Relaxed structures from a DFT study of HF adsorbed on bare monoclinic WO3(001)

They can include metastable forms and reference structures, such as a clean host or a free molecule. Learned potentials proposed many of the starting structures, and made any amorphous part.

A slab (FHO96W32), relaxed in r2SCAN+rVV10 with the first 64 atoms held:
130
Lattice="10.4162 0 0 -0.0416 10.4161 0 0 0 33" pbc="T T F"
O 4.424 1.112 5
O 9.318 1.441 5.007
O 9.612 6.32 5
O 4.089 6.649 5.007
W 4.149 1.048 6.661
W 9.277 1.123 6.662
O 8.126 4.812 6.746
O 2.88 4.854 6.699
W 4.048 6.331 6.662
W 9.336 6.256 6.661
O 2.897 10.02 6.746
O 8.067 10.062 6.699
O 2.665 2.281 6.782
O 5.561 5.127 6.781
O 7.852 7.489 6.782
O 0.332 10.335 6.781
O 7.856 2.3 7.171
O 0.109 2.528 7.24
O 5.28 2.561 7.194
O 0.368 5.108 7.168
O 2.628 7.508 7.171
O 5.297 7.737 7.24
O 0.051 7.769 7.194
O 5.555 10.316 7.168
W 1.564 3.659 7.407
W 6.673 3.763 7.408
W 6.751 8.867 7.407
W 1.444 8.971 7.408
O 9.296 0.739 8.964
O 3.805 1.02 8.976
O 4.067 5.947 8.964
O 8.992 6.228 8.976
O 1.916 3.687 9.095
O 6.723 4.072 9.104
O 7.103 8.895 9.095
O 1.494 9.28 9.104
W 4.215 0.994 10.665
W 9.344 1.102 10.664
O 0.459 2.131 10.727
O 5.624 2.179 10.667
O 8.207 2.538 10.728
O 0.05 4.708 10.725
W 9.402 6.202 10.665
W 4.115 6.31 10.664
O 5.646 7.339 10.727
O 0.395 7.387 10.667
O 2.978 7.746 10.728
O 5.237 9.916 10.725
O 3.039 2.491 11.233
O 5.211 4.751 11.222
O 2.626 5.152 11.223
O 8.226 7.699 11.233
O -0.018 9.959 11.222
O 7.813 10.36 11.223
W 1.601 3.622 11.293
W 6.707 3.693 11.293
O 7.883 5.107 11.284
W 6.788 8.83 11.293
W 1.478 8.902 11.293
O 2.654 10.315 11.284
O 4.554 1.029 12.857
O 9.432 1.367 12.868
O 9.741 6.237 12.857
O 4.203 6.575 12.868
O 6.734 3.248 12.979
O 1.202 3.581 12.987
O 1.503 8.451 12.974
O 6.389 8.793 12.987
W 9.467 0.91 14.547
O 3.06 4.714 14.542
W 4.231 6.122 14.548
W 9.34 6.184 14.549
O 8.25 9.923 14.545
W 4.151 0.968 14.558
O 2.733 2.129 14.63
O 8.323 4.664 14.588
O 5.739 5.077 14.613
O 7.91 7.33 14.612
O 3.091 9.868 14.586
O 0.516 10.286 14.602
O 7.972 2.085 15.118
O 5.306 2.484 15.148
O 0.486 5.122 15.101
O 2.736 7.29 15.111
O 0.061 7.695 15.134
O 5.677 10.325 15.119
O 0.136 2.433 15.182
W 6.821 3.506 15.164
W 1.538 3.615 15.176
O 5.32 7.642 15.183
W 1.586 8.713 15.174
W 6.729 8.815 15.176
O 9.469 0.51 16.714
O 3.819 0.858 16.749
O 4.198 5.744 16.712
O 9.027 6.093 16.755
O 1.931 3.626 16.868
O 6.918 3.932 16.861
O 7.167 8.782 16.858
O 1.649 9.105 16.867
O 5.666 2.127 18.3
W 9.498 0.846 18.406
W 4.25 0.971 18.427
W 4.243 6.067 18.406
W 9.404 6.168 18.439
O 0.463 2.052 18.649
O 8.307 2.304 18.566
O 0.4 7.305 18.551
O 3.063 7.519 18.605
O 5.379 9.9 18.582
O 0.151 4.71 18.728
O 5.643 7.248 18.651
O 3.089 2.347 18.972
W 6.889 3.506 19.037
O 5.375 4.679 18.988
O 2.819 5.017 19.118
O 8.254 7.493 19.08
O 0.158 9.904 19.053
O 8.019 10.205 19.093
W 1.623 3.55 19.181
O 8.063 4.919 19.206
W 1.689 8.743 19.16
W 6.79 8.767 19.161
O 2.86 10.168 19.16
O 6.644 2.931 20.647
F 4.878 1.171 20.659
H 5.58 1.849 20.791
O 1.383 3.446 20.846
O 1.63 8.354 20.801
O 6.487 8.737 20.818

A slab (FHO96W32), relaxed in r2SCAN+rVV10 with the first 64 atoms held:
130
Lattice="10.4162 0 0 -0.0416 10.4161 0 0 0 33" pbc="T T F"
O 4.424 1.112 5
O 9.318 1.441 5.007
O 9.612 6.32 5
O 4.089 6.649 5.007
W 4.149 1.048 6.661
W 9.277 1.123 6.662
O 8.126 4.812 6.746
O 2.88 4.854 6.699
W 4.048 6.331 6.662
W 9.336 6.256 6.661
O 2.897 10.02 6.746
O 8.067 10.062 6.699
O 2.665 2.281 6.782
O 5.561 5.127 6.781
O 7.852 7.489 6.782
O 0.332 10.335 6.781
O 7.856 2.3 7.171
O 0.109 2.528 7.24
O 5.28 2.561 7.194
O 0.368 5.108 7.168
O 2.628 7.508 7.171
O 5.297 7.737 7.24
O 0.051 7.769 7.194
O 5.555 10.316 7.168
W 1.564 3.659 7.407
W 6.673 3.763 7.408
W 6.751 8.867 7.407
W 1.444 8.971 7.408
O 9.296 0.739 8.964
O 3.805 1.02 8.976
O 4.067 5.947 8.964
O 8.992 6.228 8.976
O 1.916 3.687 9.095
O 6.723 4.072 9.104
O 7.103 8.895 9.095
O 1.494 9.28 9.104
W 4.215 0.994 10.665
W 9.344 1.102 10.664
O 0.459 2.131 10.727
O 5.624 2.179 10.667
O 8.207 2.538 10.728
O 0.05 4.708 10.725
W 9.402 6.202 10.665
W 4.115 6.31 10.664
O 5.646 7.339 10.727
O 0.395 7.387 10.667
O 2.978 7.746 10.728
O 5.237 9.916 10.725
O 3.039 2.491 11.233
O 5.211 4.751 11.222
O 2.626 5.152 11.223
O 8.226 7.699 11.233
O -0.018 9.959 11.222
O 7.813 10.36 11.223
W 1.601 3.622 11.293
W 6.707 3.693 11.293
O 7.883 5.107 11.284
W 6.788 8.83 11.293
W 1.478 8.902 11.293
O 2.654 10.315 11.284
O 4.554 1.029 12.857
O 9.432 1.367 12.868
O 9.741 6.237 12.857
O 4.203 6.575 12.868
O 6.731 3.254 12.977
O 1.2 3.586 12.99
O 1.498 8.464 12.977
O 6.378 8.794 12.985
W 4.146 0.979 14.548
O 3.06 4.716 14.531
W 9.329 6.196 14.547
O 8.237 9.929 14.528
W 9.441 0.92 14.559
O 2.722 2.129 14.609
O 8.311 4.676 14.606
O 5.73 5.086 14.627
W 4.218 6.132 14.55
O 7.903 7.343 14.592
O 3.082 9.875 14.597
O 0.497 10.293 14.652
O 7.968 2.1 15.111
O 5.291 2.484 15.126
O 0.481 5.12 15.111
O 2.73 7.289 15.094
O 0.06 7.695 15.129
O 5.669 10.329 15.114
O 0.142 2.439 15.203
W 6.801 3.522 15.178
W 1.535 3.621 15.163
O 5.315 7.646 15.193
W 1.58 8.723 15.18
W 6.72 8.823 15.173
O 9.366 0.531 16.742
O 3.832 0.892 16.726
O 4.178 5.751 16.748
O 8.998 6.146 16.722
O 2.002 3.642 16.851
O 6.847 3.905 16.873
O 7.16 8.805 16.855
O 1.677 9.063 16.881
O 0.515 2.075 18.342
W 4.206 0.904 18.41
W 9.516 0.909 18.43
W 4.281 6.084 18.441
W 9.379 6.135 18.405
O 0.164 4.704 18.546
O 5.621 2.081 18.604
O 8.282 2.342 18.572
O 0.397 7.287 18.615
O 5.658 7.26 18.591
O 5.359 9.902 18.61
O 3.059 7.486 18.728
O 3.076 2.309 19.013
W 1.642 3.547 19.04
O 0.169 9.91 18.986
O 5.361 4.697 19.086
O 8.067 4.965 19.142
O 8.273 7.527 19.055
O 8.006 10.229 19.118
W 6.88 3.488 19.158
O 2.798 4.979 19.168
W 1.633 8.705 19.186
W 6.853 8.787 19.163
O 2.851 10.155 19.158
F 9.78 1.478 20.669
O 1.097 3.269 20.657
H 0.032 2.191 20.799
O 6.88 3.144 20.808
O 1.556 8.421 20.846
O 6.499 8.698 20.811

A slab (FHO96W32), relaxed in r2SCAN+rVV10 with the first 64 atoms held:
130
Lattice="10.4162 0 0 -0.0416 10.4161 0 0 0 33" pbc="T T F"
O 4.424 1.112 5
O 9.318 1.441 5.007
O 9.612 6.32 5
O 4.089 6.649 5.007
W 4.149 1.048 6.661
W 9.277 1.123 6.662
O 8.126 4.812 6.746
O 2.88 4.854 6.699
W 4.048 6.331 6.662
W 9.336 6.256 6.661
O 2.897 10.02 6.746
O 8.067 10.062 6.699
O 2.665 2.281 6.782
O 5.561 5.127 6.781
O 7.852 7.489 6.782
O 0.332 10.335 6.781
O 7.856 2.3 7.171
O 0.109 2.528 7.24
O 5.28 2.561 7.194
O 0.368 5.108 7.168
O 2.628 7.508 7.171
O 5.297 7.737 7.24
O 0.051 7.769 7.194
O 5.555 10.316 7.168
W 1.564 3.659 7.407
W 6.673 3.763 7.408
W 6.751 8.867 7.407
W 1.444 8.971 7.408
O 9.296 0.739 8.964
O 3.805 1.02 8.976
O 4.067 5.947 8.964
O 8.992 6.228 8.976
O 1.916 3.687 9.095
O 6.723 4.072 9.104
O 7.103 8.895 9.095
O 1.494 9.28 9.104
W 4.215 0.994 10.665
W 9.344 1.102 10.664
O 0.459 2.131 10.727
O 5.624 2.179 10.667
O 8.207 2.538 10.728
O 0.05 4.708 10.725
W 9.402 6.202 10.665
W 4.115 6.31 10.664
O 5.646 7.339 10.727
O 0.395 7.387 10.667
O 2.978 7.746 10.728
O 5.237 9.916 10.725
O 3.039 2.491 11.233
O 5.211 4.751 11.222
O 2.626 5.152 11.223
O 8.226 7.699 11.233
O -0.018 9.959 11.222
O 7.813 10.36 11.223
W 1.601 3.622 11.293
W 6.707 3.693 11.293
O 7.883 5.107 11.284
W 6.788 8.83 11.293
W 1.478 8.902 11.293
O 2.654 10.315 11.284
O 4.554 1.029 12.857
O 9.432 1.367 12.868
O 9.741 6.237 12.857
O 4.203 6.575 12.868
O 6.734 3.242 12.974
O 1.204 3.584 12.988
O 1.508 8.456 12.979
O 6.391 8.789 12.987
W 9.465 0.913 14.548
O 3.067 4.714 14.545
W 4.242 6.118 14.546
O 8.252 9.921 14.543
W 4.158 0.976 14.55
O 2.727 2.121 14.614
O 8.324 4.659 14.587
O 5.749 5.077 14.6
W 9.343 6.175 14.559
O 7.924 7.335 14.633
O 3.099 9.871 14.589
O 0.515 10.284 14.611
O 7.97 2.08 15.112
O 5.295 2.486 15.134
O 0.495 5.116 15.117
O 2.747 7.291 15.119
O 0.081 7.691 15.147
O 5.678 10.33 15.1
O 0.137 2.434 15.183
W 6.82 3.504 15.174
W 1.547 3.607 15.177
O 5.327 7.641 15.182
W 1.597 8.713 15.164
W 6.731 8.822 15.177
O 9.439 0.533 16.712
O 4.25 5.716 16.714
O 3.848 0.884 16.756
O 9.017 6.064 16.75
O 1.985 3.573 16.859
O 6.885 3.896 16.867
O 7.124 8.834 16.869
O 1.696 9.138 16.862
O 0.453 7.329 18.302
W 9.487 0.854 18.407
W 4.228 0.959 18.44
W 4.284 6.048 18.407
W 9.448 6.178 18.428
O 5.643 2.092 18.551
O 8.306 2.308 18.606
O 0.203 4.69 18.586
O 5.665 7.256 18.65
O 3.094 7.511 18.569
O 0.469 2.037 18.654
O 5.348 9.915 18.73
O 8.29 7.554 18.972
W 1.676 8.71 19.038
O 0.159 9.882 18.988
O 3.08 2.285 19.08
O 5.4 4.691 19.052
O 2.845 4.995 19.093
O 8.017 10.223 19.117
W 6.933 3.53 19.159
W 1.614 3.558 19.163
O 8.101 4.957 19.16
W 6.821 8.757 19.181
O 2.845 10.126 19.207
O 1.428 8.137 20.648
F 10.074 6.379 20.664
O 6.873 3.142 20.8
O 1.313 3.527 20.82
H 0.36 7.056 20.794
O 6.583 8.652 20.847

A slab (FHO96W32), relaxed in r2SCAN+rVV10 with the first 64 atoms held:
130
Lattice="10.4162 0 0 -0.0416 10.4161 0 0 0 33" pbc="T T F"
O 4.424 1.112 5
O 9.318 1.441 5.007
O 9.612 6.32 5
O 4.089 6.649 5.007
W 4.149 1.048 6.661
W 9.277 1.123 6.662
O 8.126 4.812 6.746
O 2.88 4.854 6.699
W 4.048 6.331 6.662
W 9.336 6.256 6.661
O 2.897 10.02 6.746
O 8.067 10.062 6.699
O 2.665 2.281 6.782
O 5.561 5.127 6.781
O 7.852 7.489 6.782
O 0.332 10.335 6.781
O 7.856 2.3 7.171
O 0.109 2.528 7.24
O 5.28 2.561 7.194
O 0.368 5.108 7.168
O 2.628 7.508 7.171
O 5.297 7.737 7.24
O 0.051 7.769 7.194
O 5.555 10.316 7.168
W 1.564 3.659 7.407
W 6.673 3.763 7.408
W 6.751 8.867 7.407
W 1.444 8.971 7.408
O 9.296 0.739 8.964
O 3.805 1.02 8.976
O 4.067 5.947 8.964
O 8.992 6.228 8.976
O 1.916 3.687 9.095
O 6.723 4.072 9.104
O 7.103 8.895 9.095
O 1.494 9.28 9.104
W 4.215 0.994 10.665
W 9.344 1.102 10.664
O 0.459 2.131 10.727
O 5.624 2.179 10.667
O 8.207 2.538 10.728
O 0.05 4.708 10.725
W 9.402 6.202 10.665
W 4.115 6.31 10.664
O 5.646 7.339 10.727
O 0.395 7.387 10.667
O 2.978 7.746 10.728
O 5.237 9.916 10.725
O 3.039 2.491 11.233
O 5.211 4.751 11.222
O 2.626 5.152 11.223
O 8.226 7.699 11.233
O -0.018 9.959 11.222
O 7.813 10.36 11.223
W 1.601 3.622 11.293
W 6.707 3.693 11.293
O 7.883 5.107 11.284
W 6.788 8.83 11.293
W 1.478 8.902 11.293
O 2.654 10.315 11.284
O 4.554 1.029 12.857
O 9.432 1.367 12.868
O 9.741 6.237 12.857
O 4.203 6.575 12.868
O 6.744 3.254 12.976
O 1.199 3.593 12.99
O 1.512 8.464 12.977
O 6.38 8.802 12.985
W 9.455 0.915 14.548
W 4.151 0.996 14.55
O 3.061 4.716 14.543
W 4.232 6.125 14.548
O 8.242 9.928 14.533
O 2.713 2.123 14.587
O 8.322 4.681 14.643
O 5.741 5.084 14.613
W 9.336 6.212 14.558
O 7.907 7.347 14.586
O 3.095 9.88 14.617
O 0.507 10.293 14.626
O 7.965 2.088 15.112
O 5.288 2.493 15.104
O 0.487 5.118 15.14
O 2.741 7.293 15.112
O 0.073 7.701 15.116
O 5.67 10.335 15.127
O 0.13 2.441 15.182
W 6.818 3.517 15.177
W 1.533 3.616 15.163
O 5.322 7.649 15.183
W 1.601 8.727 15.179
W 6.721 8.832 15.174
O 9.41 0.531 16.72
O 4.224 5.756 16.712
O 3.829 0.953 16.757
O 2.005 3.546 16.848
O 9.01 6.217 16.752
O 6.83 3.862 16.88
O 7.168 8.81 16.855
O 1.663 9.102 16.876
O 0.175 4.678 18.349
W 4.202 0.897 18.443
W 9.476 0.855 18.414
W 4.279 6.09 18.405
W 9.433 6.109 18.431
O 0.433 7.321 18.55
O 0.445 2.063 18.582
O 5.674 7.291 18.562
O 5.348 9.933 18.601
O 5.569 2.129 18.68
O 8.272 2.314 18.672
O 3.102 7.55 18.706
W 1.644 3.551 19.047
O 2.783 5.032 18.988
O 8.034 4.968 19.047
O 0.133 9.922 19.049
O 5.355 4.747 19.091
O 8.299 7.545 19.104
O 7.982 10.238 19.1
O 3.034 2.331 19.153
W 6.872 3.502 19.178
W 1.638 8.693 19.173
W 6.864 8.724 19.16
O 2.81 10.198 19.159
O 1.099 3.762 20.669
F 10.011 5.81 20.695
O 6.882 3.242 20.845
H 0.155 5.023 20.831
O 1.575 8.384 20.828
O 6.474 8.693 20.801
